Relaxed point defects in Sc3Hf2N4 (C2/m)

Each is one defect in a periodic cell, named by the atoms that it adds and removes. Nearby atoms may have rearranged, and its site needn't be the most stable one. Unless it was free, the lattice is the bulk crystal's, which may come from another functional.

One Hf vacancy (Hf15N32Sc24), relaxed in r2SCAN:
71
Lattice="3.9545 -6.4326 -6.7477 -3.9545 -6.4326 6.7477 -2.7213 0 -13.492" pbc="T T T"
Sc 0.283 -6.433 -14.821
N -1.257 -8.037 -14.198
N -1.257 -4.828 -14.198
Sc -2.698 -6.433 -13.489
N 1.165 -6.433 -12.828
Sc -0.323 -8.037 -12.194
Sc -0.323 -4.828 -12.194
N -1.765 -6.433 -11.458
N -1.802 -9.684 -11.423
N -1.802 -3.181 -11.423
Hf -3.141 -8.017 -10.864
Hf 2.17 -6.433 -10.868
Hf -3.141 -4.848 -10.864
Hf -3.107 -11.306 -10.839
Hf -3.107 -1.56 -10.839
Hf -0.916 -6.433 -9.369
Hf -0.962 -9.686 -9.343
Hf -0.962 -3.179 -9.343
N -2.367 -11.134 -8.797
N -2.263 -8.051 -8.786
N 3.018 -6.433 -8.794
N -2.263 -4.814 -8.786
N -2.367 -1.732 -8.797
Sc -3.744 -6.433 -8.054
Sc -3.772 -9.635 -8.011
Sc 1.575 -8.053 -8.043
Sc 1.575 -4.813 -8.043
Sc -3.772 -3.23 -8.011
N 0.085 -9.674 -7.446
N -5.218 -8.037 -7.448
N 0.094 -6.433 -7.449
N -5.218 -4.829 -7.448
N 0.085 -3.191 -7.446
Sc -1.33 -11.3 -6.783
Sc 3.932 -6.433 -6.783
Sc -1.33 -1.565 -6.783
Sc -1.364 -8.041 -6.736
Sc -1.364 -4.824 -6.736
N -2.822 -9.646 -6.035
N 2.499 -8.043 -6.048
N -2.833 -6.433 -6.021
N 2.499 -4.823 -6.048
N -2.822 -3.22 -6.035
Sc 1.03 -9.64 -5.425
Sc -4.303 -8.014 -5.441
Sc 1.033 -6.433 -5.445
Sc -4.303 -4.851 -5.441
Sc 1.03 -3.225 -5.425
N -5.809 -6.433 -4.79
N -0.435 -11.26 -4.704
N -0.428 -8.032 -4.711
N -0.428 -4.834 -4.711
N -0.435 -1.605 -4.704
Hf -1.807 -9.626 -4.11
Hf -1.776 -6.433 -4.112
Hf -1.807 -3.239 -4.11
Hf 0.432 -11.242 -2.64
Hf 0.426 -8.041 -2.621
Hf 0.426 -4.824 -2.621
Hf 0.432 -1.623 -2.64
N -0.937 -9.643 -2.032
N -0.947 -6.433 -2.029
N -0.937 -3.223 -2.032
Sc -2.415 -8.001 -1.276
Sc -2.415 -4.864 -1.276
N -3.771 -6.433 -0.563
Sc -0.014 -9.651 0.012
Sc -0.014 -3.215 0.012
N -1.435 -8.048 0.71
N -1.435 -4.818 0.71
Sc -2.904 -6.433 1.336

One Sc vacancy (Hf16N32Sc23), relaxed in r2SCAN:
71
Lattice="3.9545 -6.4326 -6.7477 -3.9545 -6.4326 6.7477 -2.7213 0 -13.492" pbc="T T T"
N -1.348 -8.132 -14.206
N -1.348 -4.733 -14.206
N 1.172 -6.433 -12.647
Sc -0.347 -8 -12.297
Sc -0.347 -4.866 -12.297
N -1.798 -9.65 -11.466
N -1.784 -6.433 -11.504
N -1.798 -3.215 -11.466
Hf -3.157 -8.03 -10.883
Hf -3.157 -4.835 -10.883
Hf -3.175 -11.246 -10.844
Hf 2.173 -6.433 -10.838
Hf -3.175 -1.619 -10.844
Hf -0.91 -9.594 -9.395
Hf -0.936 -6.433 -9.391
Hf -0.91 -3.271 -9.395
N -2.187 -11.185 -8.867
N -2.187 -1.68 -8.867
N -2.285 -8.04 -8.798
N 3.034 -6.433 -8.751
N -2.285 -4.826 -8.798
Sc -3.76 -9.669 -8.058
Sc -3.747 -6.433 -8.058
Sc -3.76 -3.196 -8.058
Sc 1.576 -8.029 -8.046
Sc 1.576 -4.836 -8.046
N 0.084 -9.65 -7.459
N -5.219 -8.034 -7.458
N 0.087 -6.433 -7.457
N -5.219 -4.832 -7.458
N 0.084 -3.215 -7.459
Sc -1.401 -11.272 -6.75
Sc -1.37 -8.035 -6.755
Sc -1.37 -4.83 -6.755
Sc -1.401 -1.593 -6.75
Sc 3.945 -6.433 -6.737
N -2.827 -9.669 -6.065
N -2.827 -3.196 -6.065
N 2.491 -8.042 -6.048
N -2.831 -6.433 -6.044
N 2.491 -4.823 -6.048
Sc 1.013 -9.646 -5.453
Sc -4.298 -8.048 -5.462
Sc -4.298 -4.817 -5.462
Sc 1.013 -3.219 -5.453
Sc 1.01 -6.433 -5.44
N -0.443 -11.25 -4.718
N -0.456 -8.038 -4.718
N -5.789 -6.433 -4.67
N -0.456 -4.827 -4.718
N -0.443 -1.615 -4.718
Hf -1.788 -9.645 -4.121
Hf -1.806 -6.433 -4.117
Hf -1.788 -3.22 -4.121
Hf 0.433 -11.259 -2.636
Hf 0.462 -8.037 -2.608
Hf -4.956 -6.433 -2.589
Hf 0.462 -4.828 -2.608
Hf 0.433 -1.606 -2.636
N -0.935 -9.646 -2.048
N -0.914 -6.433 -2.045
N -0.935 -3.219 -2.048
Sc -2.392 -8.042 -1.304
Sc -2.392 -4.824 -1.304
N -3.894 -6.433 -0.701
Sc -0.026 -9.664 -0.006
Sc 0.012 -6.433 -0.029
Sc -0.026 -3.201 -0.006
N -1.468 -8.039 0.691
N -1.468 -4.826 0.691
Sc -2.94 -6.433 1.303

One N vacancy (Hf16N31Sc24), relaxed in r2SCAN:
71
Lattice="3.9545 -6.4326 -6.7477 -3.9545 -6.4326 6.7477 -2.7213 0 -13.492" pbc="T T T"
Sc 0.198 -6.433 -14.797
N -1.269 -8.038 -14.191
N -1.269 -4.828 -14.191
Sc -2.711 -9.659 -13.489
Sc -2.711 -3.206 -13.489
N 1.138 -6.433 -12.782
Sc -0.339 -8.031 -12.198
Sc -0.339 -4.834 -12.198
N -1.767 -9.63 -11.467
N -1.797 -6.433 -11.453
N -1.767 -3.235 -11.467
Hf -3.145 -8.061 -10.866
Hf 2.171 -6.433 -10.851
Hf -3.145 -4.804 -10.866
Hf -3.215 -11.238 -10.835
Hf -3.215 -1.627 -10.835
Hf -0.933 -9.666 -9.396
Hf -0.932 -6.433 -9.372
Hf -0.933 -3.199 -9.396
N -2.283 -11.256 -8.782
N -2.279 -8.034 -8.78
N 3.03 -6.433 -8.76
N -2.279 -4.832 -8.78
N -2.283 -1.609 -8.782
Sc -3.742 -9.649 -8.061
Sc 1.579 -8.04 -8.057
Sc 1.579 -4.825 -8.057
Sc -3.742 -3.217 -8.061
Sc -3.747 -6.433 -8.041
N 0.089 -9.649 -7.45
N 0.089 -3.216 -7.45
N -5.217 -8.035 -7.436
N 0.086 -6.433 -7.444
N -5.217 -4.83 -7.436
Sc -1.348 -8.048 -6.753
Sc 3.927 -6.433 -6.782
Sc -1.348 -4.818 -6.753
Sc -1.361 -11.255 -6.74
Sc -1.361 -1.61 -6.74
N -2.808 -9.653 -6.046
N 2.508 -8.038 -6.035
N -2.844 -6.433 -6.022
N 2.508 -4.828 -6.035
N -2.808 -3.212 -6.046
Sc 1.017 -9.648 -5.45
Sc -4.248 -8.112 -5.458
Sc -4.248 -4.753 -5.458
Sc 1.017 -3.217 -5.45
Sc 1.015 -6.433 -5.442
N -0.419 -11.256 -4.719
N -0.439 -8.04 -4.711
N -0.439 -4.825 -4.711
N -0.419 -1.609 -4.719
Hf -1.784 -9.66 -4.107
Hf -1.819 -6.433 -4.108
Hf -1.784 -3.205 -4.107
Hf 0.436 -11.255 -2.638
Hf 0.433 -8.043 -2.632
Hf -4.909 -6.433 -2.588
Hf 0.433 -4.822 -2.632
Hf 0.436 -1.61 -2.638
N -0.93 -9.65 -2.032
N -0.938 -6.433 -2.036
N -0.93 -3.216 -2.032
Sc -2.373 -8.05 -1.297
Sc -2.373 -4.816 -1.297
N -3.879 -6.433 -0.714
Sc -0.004 -6.433 0
N -1.451 -8.041 0.703
N -1.451 -4.824 0.703
Sc -2.937 -6.433 1.303
